Relaxed crystal structures

ThNbN3 (Pm-3m), relaxed in r2SCAN:
{"group": "Pm-3m", "cell": {"a": 4.046}, "sites": [["Th", "1a", 0, 0, 0], ["Nb", "1b", 0.5, 0.5, 0.5], ["N", "3c", 0, 0.5, 0.5]]}

CrTh2TiN6 (R3), relaxed in r2SCAN:
{"group": "R3", "cell": {"a": 5.574, "c": 13.406}, "sites": [["Th", "3a", 0, 0, 0.265], ["Th", "3a", 0, 0, 0.7573], ["Ti", "3a", 0, 0, 0.0082], ["Cr", "3a", 0, 0, 0.5135], ["N", "9b", 0.4326, -0.0136, 0.2375], ["N", "9b", -0.0106, -0.4319, 0.7382]]}

ThMoCN2 (Cc), relaxed in r2SCAN:
{"group": "Cc", "cell": {"a": 9.853, "b": 5.805, "c": 6, "beta": 127.94}, "sites": [["Th", "4a", 0.262, 0.2276, 0.786], ["Mo", "4a", 0.0011, 0.2428, 0.0112], ["C", "4a", 0.4803, 0.4566, 0.729], ["N", "4a", 0.0347, 0.4607, 0.6672], ["N", "4a", 0.2577, 0.821, 0.6826]]}

ThVN3 (Ima2), relaxed in r2SCAN:
{"group": "Ima2", "cell": {"a": 7.563, "b": 5.605, "c": 5.589}, "sites": [["Th", "4b", 0.25, 0.4956, 0.05], ["V", "4a", 0, 0, 0.056], ["N", "4b", 0.25, 0.0781, -0.0135], ["N", "8c", 0.9622, 0.2427, 0.253]]}

ThVN3 (Pmc21), relaxed in r2SCAN:
{"group": "Pmc2_1", "cell": {"a": 3.875, "b": 5.458, "c": 5.655}, "sites": [["Th", "2a", 0, 0.733, 0.05], ["V", "2b", 0.5, 0.2359, 0.045], ["N", "2a", 0, 0.2451, -0.0204], ["N", "2b", 0.5, 0.9483, 0.1838], ["N", "2b", 0.5, 0.4431, 0.2865]]}
